Relaxed surfaces of Ti3C2Au2 (P-3m1)

Miller indices refer to the conventional cell with roughly a = 3.1 Å, c = 11.3 Å. A slab's termination, or an adsorbate's site, needn't be the most stable one. Unless it was free, the lattice is the bulk crystal's, which may come from another functional.

A (0001) slab (2 Au, 2 C and 3 Ti atoms), relaxed in r2SCAN:
7
Lattice="3.0779 0 0 -1.539 2.6655 0 0 0 23.7914" pbc="T T F"
Au 1.539 0.889 7.415
Ti 0 1.777 9.541
C 1.539 0.889 10.609
Ti 0 0 11.896
C 0 1.777 13.182
Ti 1.539 0.889 14.25
Au 0 1.777 16.376

A (0001) slab with F added as an adsorbate (8 Au, 8 C, 1 F and 12 Ti atoms), relaxed in r2SCAN with the first 16 atoms held:
29
Lattice="6.1558 0 0 -3.0779 5.3311 0 0 0 23.7914" pbc="T T F"
Au 1.539 0.889 6.165
Au 4.617 0.889 6.165
Au 0 3.554 6.165
Au 3.078 3.554 6.165
Ti 0 1.777 8.291
Ti 3.078 1.777 8.291
Ti -1.539 4.443 8.291
Ti 1.539 4.443 8.291
C 1.539 0.889 9.359
C 4.617 0.889 9.359
C 0 3.554 9.359
C 3.078 3.554 9.359
Ti 0 0 10.646
Ti 3.078 0 10.646
Ti -1.539 2.666 10.646
Ti 1.539 2.666 10.646
C 0 1.775 11.925
C 3.078 1.777 11.932
C -1.541 4.444 11.925
C 1.541 4.444 11.925
Ti 1.534 0.886 13.004
Ti 4.622 0.886 13.004
Ti 0 3.554 13.046
Ti 3.078 3.56 13.004
Au 0 1.782 15.116
Au 3.078 1.777 15.112
Au -1.535 4.44 15.116
Au 1.535 4.44 15.116
F 0 0 16.745

A (0001) slab with F added as an adsorbate (8 Au, 8 C, 1 F and 12 Ti atoms), relaxed in r2SCAN with the first 16 atoms held:
29
Lattice="6.1558 0 0 -3.0779 5.3311 0 0 0 23.7914" pbc="T T F"
Au 1.539 0.889 6.165
Au 4.617 0.889 6.165
Au 0 3.554 6.165
Au 3.078 3.554 6.165
Ti 0 1.777 8.291
Ti 3.078 1.777 8.291
Ti -1.539 4.443 8.291
Ti 1.539 4.443 8.291
C 1.539 0.889 9.359
C 4.617 0.889 9.359
C 0 3.554 9.359
C 3.078 3.554 9.359
Ti 0 0 10.646
Ti 3.078 0 10.646
Ti -1.539 2.666 10.646
Ti 1.539 2.666 10.646
C 0 1.778 11.922
C 3.078 1.777 11.95
C -1.538 4.442 11.922
C 1.538 4.442 11.922
Ti 1.52 0.878 13.023
Ti 4.635 0.878 13.023
Ti 0 3.554 12.992
Ti 3.078 3.575 13.023
Au 0 1.809 15.119
Au 3.078 1.777 15.106
Au -1.512 4.427 15.119
Au 1.512 4.427 15.119
F 0 3.554 16.815

A (0001) slab with F added as an adsorbate (8 Au, 8 C, 1 F and 12 Ti atoms), relaxed in r2SCAN with the first 16 atoms held:
29
Lattice="6.1558 0 0 -3.0779 5.3311 0 0 0 23.7914" pbc="T T F"
Au 1.539 0.889 6.165
Au 4.617 0.889 6.165
Au 0 3.554 6.165
Au 3.078 3.554 6.165
Ti 0 1.777 8.291
Ti 3.078 1.777 8.291
Ti -1.539 4.443 8.291
Ti 1.539 4.443 8.291
C 1.539 0.889 9.359
C 4.617 0.889 9.359
C 0 3.554 9.359
C 3.078 3.554 9.359
Ti 0 0 10.646
Ti 3.078 0 10.646
Ti -1.539 2.666 10.646
Ti 1.539 2.666 10.646
C 0 1.777 11.89
C 3.078 1.777 11.938
C -1.539 4.443 11.938
C 1.539 4.443 11.938
Ti 1.515 0.903 13.016
Ti 4.641 0.903 13.016
Ti 0 3.526 13.016
Ti 3.078 3.554 13.014
Au 0 1.777 15.142
Au 3.078 1.766 15.115
Au -1.53 4.448 15.115
Au 1.53 4.448 15.115
F 0 1.777 17.191
